Relaxed crystal structures

HfCuSn (P63mc), relaxed in r2SCAN:
{"group": "P6_3mc", "cell": {"a": 4.446, "c": 6.431}, "sites": [["Hf", "2a", 0, 0, 0], ["Cu", "2b", "1/3", "2/3", 0.184], ["Sn", "2b", "1/3", "2/3", 0.7555]]}

ScHfCu (I4mm), relaxed in r2SCAN:
{"group": "I4mm", "cell": {"a": 3.169, "c": 11.343}, "sites": [["Cu", "2a", 0, 0, 0], ["Hf", "2a", 0, 0, 0.3556], ["Sc", "2a", 0, 0, 0.6567]]}

ScHfTi (P-6m2), relaxed in r2SCAN:
{"group": "P-6m2", "cell": {"a": 4.861, "c": 3.07}, "sites": [["Sc", "1a", 0, 0, 0], ["Hf", "1d", "1/3", "2/3", 0.5], ["Ti", "1f", "2/3", "1/3", 0.5]]}

ScHfTi (Ama2), relaxed in r2SCAN:
{"group": "Ama2", "cell": {"a": 4.919, "b": 5.416, "c": 9.565}, "sites": [["Hf", "4b", 0.25, 0.3289, 0], ["Sc", "4b", 0.25, 0.322, 0.3214], ["Ti", "4b", 0.25, 0.3419, 0.6544]]}

KHfSb (P4/nmm), relaxed in r2SCAN:
{"group": "P4/nmm", "origin": 2, "cell": {"a": 4.543, "c": 9.099}, "sites": [["Hf", "2a", 0.75, 0.25, 0], ["K", "2c", 0.25, 0.25, 0.3606], ["Sb", "2c", 0.25, 0.25, 0.7934]]}

HfPdAu (I4mm), relaxed in r2SCAN:
{"group": "I4mm", "cell": {"a": 3.486, "c": 8.656}, "sites": [["Hf", "2a", 0, 0, 0], ["Pd", "2a", 0, 0, 0.3412], ["Au", "2a", 0, 0, 0.668]]}

ScHfAl (P63/mmc), relaxed in r2SCAN:
{"group": "P6_3/mmc", "cell": {"a": 4.876, "c": 5.934}, "sites": [["Sc", "2a", 0, 0, 0], ["Al", "2c", "1/3", "2/3", 0.25], ["Hf", "2d", "1/3", "2/3", 0.75]]}

MgHfZr (I4mm), relaxed in r2SCAN:
{"group": "I4mm", "cell": {"a": 3.074, "c": 14.618}, "sites": [["Mg", "2a", 0, 0, 0], ["Hf", "2a", 0, 0, 0.3263], ["Zr", "2a", 0, 0, 0.6776]]}

LiMgHf (P4/nmm), relaxed in r2SCAN:
{"group": "P4/nmm", "origin": 2, "cell": {"a": 3.105, "c": 13.259}, "sites": [["Hf", "2c", 0.25, 0.25, 0.0793], ["Mg", "2c", 0.25, 0.25, 0.7342], ["Li", "2c", 0.25, 0.25, 0.4262]]}
